Relaxed structures from a DFT study of the aqueous cleavage of the Si-C bond of SiF3-CH3 (a cluster model of a low-k organosilicate) by HF with H3O⁺; 3 further explicit waters, its parts already together

They can include metastable forms and fragments. Learned potentials proposed many of the starting structures.

The reactants' complex (1 C, 4 F, 13 H, 4 O and 1 Si atoms, charge +1, singlet), relaxed in B3LYP-D4 in a continuum of water:
23
pbc="F F F"
F -0.086 -1.262 2.136
Si 0.648 0.16 2.195
F 1.712 0.026 3.381
F 1.515 0.237 0.856
C -0.49 1.557 2.406
F 1.46 0.897 -2.481
O 1.742 -1.405 -2.028
O -0.584 1.842 -1.315
O -0.408 -2.271 -0.663
O -1.973 -0.056 -0.624
H -1.035 1.46 3.358
H -1.217 1.58 1.58
H 0.074 2.502 2.413
H 0.254 1.489 -1.76
H 0.974 -1.749 -1.492
H 2.537 -1.555 -1.49
H 1.599 -0.156 -2.26
H -1.204 0.993 -1.002
H -0.313 2.344 -0.525
H -0.797 -3.071 -1.054
H -0.235 -2.496 0.267
H -1.449 -0.899 -0.67
H -2.724 -0.167 -1.229

The products' complex (1 C, 4 F, 13 H, 4 O and 1 Si atoms, charge +1, singlet), relaxed in B3LYP-D4 in a continuum of water:
23
pbc="F F F"
F 2.341 -0.802 1.272
Si 1.005 -1.652 1.638
F 0.267 -0.188 2.178
F 1.709 -3.069 1.094
C 1.107 -0.076 -2.025
F 0.894 -2.227 3.152
O 0.358 2.126 1.124
O -1.389 1.96 -0.734
O -0.271 -1.814 0.567
O -2.253 -0.357 0.101
H 0.044 -0.289 -2.204
H 1.522 0.476 -2.881
H 1.206 0.528 -1.113
H -1.021 1.942 -1.636
H -2.804 -0.801 -0.57
H -0.313 2.112 0.342
H 1.251 2.29 0.763
H -0.244 -2.592 -0.013
H -2.053 2.671 -0.726
H 1.652 -1.022 -1.896
H -1.415 -0.959 0.296
H -1.95 0.534 -0.278
H 0.357 1.21 1.549

An intermediate (1 C, 4 F, 13 H, 4 O and 1 Si atoms, charge +1, singlet), relaxed in B3LYP-D4 in a continuum of water:
23
pbc="F F F"
F 1.433 0.403 1.722
Si -0.206 -0.215 1.501
F -0.563 1.202 0.746
F -1.791 -0.786 1.055
C -0.445 -0.443 3.321
F 0.431 -1.368 0.53
O 2.751 1.11 -0.321
O -2.369 -1.321 -1.404
O -0.401 -0.784 -2.749
O 0.7 1.525 -1.751
H -0.327 0.526 3.831
H -1.429 -0.86 3.574
H 0.338 -1.11 3.716
H 0.255 -1.495 -2.661
H 2.304 0.803 0.537
H 1.977 1.298 -0.993
H 3.289 0.372 -0.664
H -3.117 -0.77 -1.696
H -2.19 -1.104 -0.442
H -1.469 -1.065 -2.008
H 0.041 0.04 -2.421
H 0.056 1.766 -1.058
H 0.733 2.276 -2.368
